Relaxed point defects in Zn2SnSiAs4 (I-4)

Each is one defect in a periodic cell, named by the atoms that it adds and removes. Nearby atoms may have rearranged, and its site needn't be the most stable one. Unless it was free, the lattice is the bulk crystal's, which may come from another functional.

Ta in place of one Sn atom (As24Si6Sn5TaZn12, charge +1), loosely relaxed in r2SCAN:
48
Lattice="2.8663 -8.599 -5.6779 2.8663 8.599 -5.6779 8.599 -2.8663 5.6779" pbc="T T T"
Zn 5.759 -2.862 -8.505
Si 8.622 -0.034 -8.526
Zn 5.702 2.841 -8.504
As 7.288 -4.263 -7.167
As 9.957 -1.455 -7.193
As 4.175 4.265 -7.187
As 4.213 -1.369 -7.117
As 7.217 1.327 -7.113
Sn 5.744 -5.754 -5.686
Zn 8.631 -2.836 -5.697
Ta 5.718 -0.018 -5.652
Zn 8.543 2.869 -5.658
Zn 2.89 -2.906 -5.644
As 7.189 -7.292 -4.165
As 4.271 -4.248 -4.152
As 9.994 -4.182 -4.168
As 12.919 -1.559 -4.181
As 7.106 -1.531 -4.222
As 4.373 1.545 -4.248
As 10.016 1.556 -4.194
As 7.187 4.218 -4.163
As 4.271 7.281 -4.177
Zn 2.878 -0.016 -2.876
Zn 8.603 0.028 -2.867
Zn 8.596 -5.745 -2.844
Si 5.708 -2.9 -2.825
Si 11.441 -2.845 -2.845
Si 5.753 2.897 -2.822
As 10.183 -7.125 -1.528
As 7.019 -4.365 -1.516
As 4.419 -1.402 -1.513
As 10.108 -1.41 -1.519
As 1.345 1.392 -1.537
As 7.056 1.408 -1.506
As 10.156 4.336 -1.511
Sn 8.628 -8.575 -0.012
Sn 2.853 -2.86 -0.012
Sn 8.576 -2.896 -0.01
Zn 0.015 0.007 -0.009
Zn 5.737 -0.007 0.004
Zn 11.428 0 -0.015
Sn 8.608 2.876 -0.004
As 10.058 -4.426 1.491
As 7.161 -1.315 1.494
As 10.073 1.339 1.525
Si 8.599 -5.73 2.839
Zn 5.764 -2.857 2.826
Si 8.621 -0.003 2.836

Ta in place of one Sn atom (As24Si6Sn5TaZn12, charge -1, atomic moments summing to 1.3 μB), loosely relaxed in r2SCAN:
48
Lattice="2.8663 -8.599 -5.6779 2.8663 8.599 -5.6779 8.599 -2.8663 5.6779" pbc="T T T"
Zn 5.732 -0.005 -11.345
Zn 5.723 -2.843 -8.488
Zn 5.744 2.84 -8.509
As 7.285 -4.24 -7.169
As 4.214 -1.388 -7.15
As 9.928 -1.443 -7.212
As 7.239 1.383 -7.156
As 4.176 4.255 -7.196
Sn 5.739 -5.724 -5.685
Zn 2.911 -2.864 -5.683
Zn 8.591 -2.799 -5.671
Ta 5.73 -0.005 -5.671
Zn 2.866 2.84 -5.662
Zn 8.542 2.832 -5.67
Sn 5.724 5.72 -5.681
As 7.216 -7.285 -4.207
As 4.277 -4.205 -4.157
As 9.975 -4.161 -4.191
As 7.119 -1.521 -4.199
As 12.908 -1.548 -4.18
As 4.333 1.525 -4.21
As 10.008 1.536 -4.18
As 7.18 4.181 -4.156
As 4.283 7.274 -4.172
Si 5.746 -8.572 -2.859
Zn 8.594 -5.732 -2.851
Zn 2.892 0.016 -2.86
Zn 8.596 -0.035 -2.866
Si 5.755 -2.886 -2.819
Si 11.449 -2.88 -2.846
Si 5.702 2.878 -2.821
Si 11.465 2.856 -2.839
As 10.171 -7.123 -1.523
As 7.033 -4.37 -1.484
As 4.418 -1.426 -1.509
As 10.142 -1.415 -1.514
As 1.323 1.397 -1.511
As 7.07 1.415 -1.53
As 10.151 4.316 -1.507
Sn 8.61 -8.588 -0.021
Sn 8.606 -2.893 -0.009
Zn 5.761 -0.007 -0.029
Sn 8.588 2.868 0.014
As 10.07 -4.43 1.509
As 7.158 -1.328 1.498
As 10.075 1.327 1.512
Zn 5.738 -2.875 2.834
Si 8.616 -0.001 2.839

Ta in place of one Sn atom (As24Si6Sn5TaZn12, charge -3), loosely relaxed in r2SCAN:
48
Lattice="2.8663 -8.599 -5.6779 2.8663 8.599 -5.6779 8.599 -2.8663 5.6779" pbc="T T T"
Zn 5.712 -2.873 -8.516
Zn 5.727 2.843 -8.51
As 7.279 -4.23 -7.194
As 4.211 -1.416 -7.191
As 9.923 -1.415 -7.232
As 4.136 4.225 -7.201
As 7.156 1.399 -7.12
Sn 5.747 -5.694 -5.679
Zn 2.921 -2.857 -5.669
Zn 8.528 -2.72 -5.713
Ta 5.696 -0.046 -5.739
Zn 2.912 2.744 -5.654
Zn 8.515 2.815 -5.662
Sn 5.704 5.69 -5.676
Zn 2.866 8.573 -5.673
As 9.901 -4.086 -4.251
As 7.238 -7.288 -4.248
As 12.894 -1.552 -4.201
As 7.067 -1.462 -4.249
As 4.365 1.409 -4.244
As 9.997 1.511 -4.195
As 4.289 7.26 -4.167
As 4.277 -4.19 -4.133
As 7.162 4.161 -4.127
Si 5.734 -8.525 -2.865
Zn 8.584 -5.698 -2.892
Si 11.411 -2.89 -2.88
Zn 8.587 -0.071 -2.884
Si 5.788 -2.868 -2.798
Zn 2.902 0.021 -2.829
Si 5.668 2.833 -2.82
Si 11.435 2.831 -2.83
Zn 8.59 5.716 -2.832
As 10.177 -7.081 -1.563
As 7.083 1.386 -1.552
As 7.025 -4.41 -1.475
As 4.407 -1.452 -1.494
As 10.14 -1.427 -1.53
As 1.322 1.402 -1.499
As 10.137 4.29 -1.504
Sn 8.628 -8.575 -0.049
Sn 8.608 -2.911 -0.011
Zn 5.775 -0.024 -0.047
Sn 8.557 2.842 0.054
As 10.061 -4.449 1.534
As 7.16 -1.333 1.506
As 10.119 1.26 1.472
Si 8.634 0.001 2.837

Ta in place of one Sn atom (As24Si6Sn5TaZn12, charge -2, atomic moments summing to 0.7 μB), loosely relaxed in r2SCAN:
48
Lattice="2.8663 -8.599 -5.6779 2.8663 8.599 -5.6779 8.599 -2.8663 5.6779" pbc="T T T"
Zn 5.735 -0.001 -11.348
Zn 5.711 -2.836 -8.485
Zn 5.753 2.844 -8.514
As 7.287 -4.215 -7.182
As 4.204 -1.382 -7.156
As 9.929 -1.428 -7.218
As 7.225 1.389 -7.155
As 4.176 4.254 -7.199
Sn 5.755 -5.701 -5.688
Zn 2.933 -2.868 -5.671
Zn 8.576 -2.769 -5.681
Ta 5.718 -0.009 -5.707
Zn 2.895 2.807 -5.671
Zn 8.533 2.826 -5.662
Sn 5.715 5.729 -5.677
As 7.109 -1.469 -4.259
As 7.234 -7.282 -4.228
As 9.958 -4.143 -4.218
As 12.899 -1.539 -4.192
As 4.347 1.472 -4.249
As 10.008 1.529 -4.179
As 7.167 4.18 -4.152
As 4.276 7.277 -4.163
As 4.298 -4.196 -4.142
Si 5.749 -8.548 -2.865
Zn 8.601 -5.723 -2.861
Si 11.436 -2.878 -2.861
Zn 8.591 -0.053 -2.883
Zn 2.906 0.01 -2.857
Si 5.8 -2.867 -2.81
Si 5.679 2.862 -2.822
Si 11.461 2.85 -2.835
As 10.19 -7.11 -1.539
As 7.04 -4.396 -1.473
As 4.425 -1.437 -1.502
As 10.138 -1.414 -1.525
As 1.339 1.399 -1.51
As 7.085 1.408 -1.541
As 10.15 4.313 -1.507
Sn 8.619 -8.575 -0.034
Sn 8.621 -2.91 -0.014
Zn 5.783 -0.012 -0.038
Sn 8.59 2.852 0.024
As 10.074 -4.441 1.519
As 7.175 -1.333 1.494
As 10.111 1.306 1.497
Zn 5.734 -2.874 2.833
Si 8.638 -0.001 2.833

Ta in place of one Sn atom (As24Si6Sn5TaZn12, atomic moments summing to 0.7 μB), loosely relaxed in r2SCAN:
48
Lattice="2.8663 -8.599 -5.6779 2.8663 8.599 -5.6779 8.599 -2.8663 5.6779" pbc="T T T"
Zn 5.738 -2.849 -8.496
Zn 5.721 2.839 -8.511
As 7.285 -4.242 -7.161
As 9.949 -1.447 -7.203
As 7.221 1.352 -7.162
As 4.173 4.256 -7.192
As 4.233 -1.359 -7.144
Zn 2.872 -8.595 -5.674
Sn 5.744 -5.738 -5.685
Zn 2.924 -2.874 -5.668
Zn 8.614 -2.81 -5.683
Ta 5.735 -0.003 -5.657
Zn 8.527 2.836 -5.66
Sn 5.719 5.727 -5.687
As 7.208 -7.291 -4.192
As 4.273 -4.231 -4.156
As 9.981 -4.174 -4.177
As 7.095 -1.538 -4.204
As 12.908 -1.55 -4.182
As 4.36 1.531 -4.213
As 10.005 1.538 -4.182
As 7.184 4.204 -4.161
As 4.278 7.275 -4.177
Si 5.755 -8.603 -2.856
Zn 2.889 -0.003 -2.864
Zn 8.58 -0.01 -2.868
Zn 8.591 -5.743 -2.847
Si 5.725 -2.908 -2.813
Si 11.439 -2.856 -2.843
Si 5.725 2.902 -2.818
Si 11.463 2.86 -2.84
As 10.187 -7.115 -1.525
As 7.02 -4.384 -1.49
As 4.418 -1.422 -1.507
As 10.109 -1.413 -1.511
As 1.336 1.395 -1.521
As 7.061 1.421 -1.52
As 10.155 4.331 -1.513
Sn 8.621 -8.574 -0.018
Sn 8.586 -2.904 -0.005
Zn 5.754 -0.004 -0.02
Zn 11.45 -0.027 -0.002
Sn 8.599 2.876 0
As 10.069 -4.432 1.5
As 7.163 -1.315 1.493
As 10.079 1.333 1.514
Zn 5.754 -2.861 2.825
Si 8.623 0 2.838

Ta in place of one Sn atom (As24Si6Sn5TaZn12, charge +1), relaxed in HSE06:
48
Lattice="2.8663 -8.599 -5.6779 2.8663 8.599 -5.6779 8.599 -2.8663 5.6779" pbc="T T T"
Zn 5.758 -2.859 -8.494
Zn 5.697 2.845 -8.491
As 7.288 -4.282 -7.164
As 9.953 -1.433 -7.193
As 4.169 4.283 -7.179
As 4.216 -1.331 -7.116
As 7.213 1.3 -7.113
Sn 5.739 -5.747 -5.676
Zn 2.9 -2.908 -5.658
Zn 8.635 -2.837 -5.698
Zn 8.542 2.868 -5.662
Ta 5.717 -0.013 -5.647
As 7.185 -7.298 -4.175
As 10 -4.182 -4.157
As 12.923 -1.554 -4.186
As 7.077 -1.533 -4.234
As 4.394 1.541 -4.237
As 10.018 1.557 -4.19
As 7.174 4.223 -4.17
As 4.281 7.28 -4.168
As 4.276 -4.245 -4.144
Si 5.754 -8.626 -2.851
Si 11.448 -2.836 -2.859
Zn 2.871 -0.022 -2.879
Zn 8.598 0.019 -2.874
Zn 8.589 -5.747 -2.841
Si 5.707 -2.899 -2.828
Si 5.762 2.9 -2.822
As 10.18 -7.147 -1.532
As 7.021 -4.343 -1.51
As 4.419 -1.416 -1.519
As 10.105 -1.436 -1.524
As 1.347 1.407 -1.536
As 7.06 1.417 -1.514
As 10.158 4.308 -1.516
Sn 8.624 -8.573 -0.001
Sn 2.855 -2.853 -0.011
Sn 8.575 -2.886 0.001
Zn 0.019 -0.002 -0.015
Zn 5.748 -0.014 -0.001
Zn 11.428 -0.013 -0.018
Sn 8.599 2.886 -0.001
As 10.053 -4.432 1.477
As 7.169 -1.316 1.51
As 10.066 1.347 1.518
Si 8.605 -5.732 2.828
Zn 5.759 -2.86 2.835
Si 8.63 -0.001 2.831

Ta in place of one Sn atom (As24Si6Sn5TaZn12, atomic moments summing to 0.7 μB), loosely relaxed in HSE06:
48
Lattice="2.8663 -8.599 -5.6779 2.8663 8.599 -5.6779 8.599 -2.8663 5.6779" pbc="T T T"
Zn 5.736 -2.842 -8.491
Zn 5.718 2.833 -8.505
As 7.286 -4.26 -7.165
As 9.941 -1.426 -7.199
As 7.216 1.323 -7.16
As 4.173 4.266 -7.185
As 4.234 -1.334 -7.138
Sn 5.743 -5.731 -5.676
Zn 2.923 -2.877 -5.674
Zn 8.605 -2.806 -5.682
Zn 8.528 2.832 -5.663
Sn 5.72 5.734 -5.685
Ta 5.729 0.004 -5.646
As 7.201 -7.294 -4.197
As 9.99 -4.169 -4.177
As 12.901 -1.553 -4.189
As 7.073 -1.523 -4.206
As 4.377 1.524 -4.205
As 10.017 1.543 -4.179
As 7.17 4.204 -4.165
As 4.292 7.277 -4.171
As 4.277 -4.228 -4.148
Si 5.754 -8.596 -2.859
Si 11.45 -2.861 -2.851
Zn 2.884 -0.005 -2.868
Zn 8.585 -0.011 -2.87
Zn 8.588 -5.738 -2.849
Si 5.732 -2.905 -2.823
Si 5.728 2.898 -2.822
As 10.181 -7.135 -1.531
As 7.02 -4.362 -1.486
As 4.421 -1.439 -1.516
As 10.114 -1.441 -1.519
As 1.339 1.412 -1.522
As 7.061 1.431 -1.523
As 10.155 4.307 -1.516
Sn 8.62 -8.57 -0.011
Sn 8.585 -2.893 0.003
Zn 0.013 -0.001 -0.002
Zn 5.758 -0.013 -0.019
Zn 11.453 -0.041 -0.003
Sn 8.596 2.879 0.007
As 10.057 -4.433 1.492
As 7.171 -1.319 1.509
As 10.075 1.336 1.509
Si 8.606 -5.741 2.835
Zn 5.745 -2.862 2.833
Si 8.63 0.004 2.831

Ta in place of one Sn atom (As24Si6Sn5TaZn12, charge -1, atomic moments summing to 1.3 μB), relaxed in HSE06:
48
Lattice="2.8663 -8.599 -5.6779 2.8663 8.599 -5.6779 8.599 -2.8663 5.6779" pbc="T T T"
Zn 5.711 -2.837 -8.489
Zn 5.748 2.833 -8.5
As 7.279 -4.252 -7.174
As 9.918 -1.432 -7.204
As 7.24 1.36 -7.152
As 4.177 4.267 -7.191
As 4.212 -1.369 -7.147
Sn 5.738 -5.715 -5.676
Zn 2.911 -2.866 -5.69
Zn 8.574 -2.802 -5.664
Ta 5.723 0.001 -5.677
Zn 2.885 2.826 -5.654
Zn 8.549 2.825 -5.674
Sn 5.726 5.732 -5.683
Zn 2.873 8.592 -5.673
As 7.203 -7.288 -4.207
As 9.989 -4.156 -4.191
As 12.904 -1.553 -4.181
As 7.093 -1.503 -4.204
As 4.362 1.51 -4.199
As 10.022 1.536 -4.172
As 7.162 4.18 -4.164
As 4.296 7.275 -4.165
As 4.284 -4.2 -4.146
Si 5.744 -8.569 -2.855
Zn 8.591 -5.727 -2.855
Zn 2.891 0.016 -2.863
Zn 8.594 -0.04 -2.868
Si 5.771 -2.886 -2.829
Si 11.459 -2.882 -2.846
Si 5.7 2.879 -2.824
Zn 8.595 5.727 -2.846
As 10.16 -7.143 -1.524
As 7.036 -4.354 -1.478
As 4.425 -1.445 -1.523
As 10.151 -1.431 -1.514
As 1.326 1.417 -1.512
As 7.062 1.421 -1.535
As 10.149 4.3 -1.513
Sn 8.608 -8.592 -0.011
Sn 8.605 -2.88 -0.006
Zn 5.759 -0.014 -0.027
Sn 8.582 2.869 0.014
As 10.057 -4.426 1.501
As 7.169 -1.326 1.508
As 10.066 1.323 1.5
Si 8.607 -5.742 2.836
Si 8.618 0.005 2.835

Ta in place of one Sn atom (As24Si6Sn5TaZn12, charge -3), loosely relaxed in HSE06:
48
Lattice="2.8663 -8.599 -5.6779 2.8663 8.599 -5.6779 8.599 -2.8663 5.6779" pbc="T T T"
Zn 5.705 -2.867 -8.506
Zn 5.729 2.841 -8.508
As 7.28 -4.23 -7.182
As 4.192 -1.407 -7.199
As 9.915 -1.402 -7.232
As 4.143 4.241 -7.194
As 7.164 1.384 -7.125
Ta 5.683 -0.05 -5.78
Sn 5.75 -5.689 -5.674
Zn 2.918 -2.859 -5.672
Zn 8.52 -2.709 -5.694
Zn 8.514 2.809 -5.658
Sn 5.707 5.702 -5.675
Zn 2.874 8.565 -5.679
Zn 2.928 2.738 -5.643
As 7.229 -7.294 -4.251
As 9.923 -4.088 -4.254
As 12.892 -1.562 -4.204
As 7.032 -1.439 -4.249
As 4.404 1.393 -4.24
As 10.013 1.512 -4.187
As 4.302 7.258 -4.156
As 4.292 -4.184 -4.124
As 7.128 4.155 -4.127
Si 5.732 -8.521 -2.867
Zn 8.589 -5.701 -2.896
Si 11.414 -2.885 -2.882
Zn 8.585 -0.079 -2.886
Si 5.81 -2.872 -2.803
Zn 2.906 0.029 -2.83
Si 5.651 2.832 -2.808
Si 11.447 2.831 -2.834
Zn 8.576 5.709 -2.832
As 10.167 -7.108 -1.556
As 7.084 1.398 -1.559
As 7.035 -4.403 -1.466
As 4.413 -1.474 -1.511
As 10.146 -1.44 -1.525
As 1.319 1.427 -1.5
As 10.133 4.269 -1.509
Zn 5.777 -0.031 -0.055
Sn 8.625 -8.586 -0.04
Sn 8.604 -2.894 -0.01
Sn 8.554 2.842 0.051
As 10.048 -4.435 1.529
As 7.164 -1.337 1.517
As 10.105 1.269 1.464
Si 8.63 0.007 2.828

Ta in place of one Sn atom (As24Si6Sn5TaZn12, charge -2, atomic moments summing to 0.7 μB), relaxed in HSE06:
48
Lattice="2.8663 -8.599 -5.6779 2.8663 8.599 -5.6779 8.599 -2.8663 5.6779" pbc="T T T"
Zn 5.701 -2.828 -8.481
As 7.286 -4.224 -7.179
As 4.198 -1.365 -7.152
As 9.924 -1.417 -7.222
As 4.177 4.264 -7.196
As 7.221 1.367 -7.144
Sn 5.757 -5.696 -5.682
Zn 2.932 -2.868 -5.678
Zn 8.567 -2.765 -5.675
Ta 5.711 -0.013 -5.713
Zn 2.9 2.8 -5.662
Zn 8.534 2.818 -5.66
Sn 5.717 5.733 -5.676
As 7.085 -1.464 -4.256
As 7.221 -7.291 -4.233
As 9.968 -4.146 -4.219
As 12.899 -1.543 -4.193
As 4.375 1.464 -4.248
As 10.022 1.53 -4.169
As 7.146 4.175 -4.153
As 4.293 7.277 -4.155
As 4.313 -4.188 -4.136
Si 5.743 -8.539 -2.859
Zn 8.596 -5.726 -2.866
Si 11.445 -2.885 -2.87
Zn 8.585 -0.058 -2.886
Zn 2.915 0.015 -2.86
Zn 8.594 5.723 -2.851
Zn 2.899 -5.758 -2.831
Si 5.814 -2.871 -2.814
Si 5.667 2.864 -2.825
Si 11.472 2.853 -2.84
As 7.083 1.429 -1.551
As 10.178 -7.134 -1.536
As 7.043 -4.384 -1.463
As 4.431 -1.46 -1.509
As 10.148 -1.434 -1.529
As 1.343 1.419 -1.511
As 10.148 4.295 -1.511
Sn 8.614 -8.581 -0.024
Sn 8.618 -2.892 -0.013
Zn 0.012 -0.005 0.004
Zn 5.786 -0.012 -0.046
Sn 8.586 2.856 0.023
As 10.064 -4.43 1.511
As 7.183 -1.329 1.502
As 10.091 1.313 1.492
Si 8.636 0.004 2.831
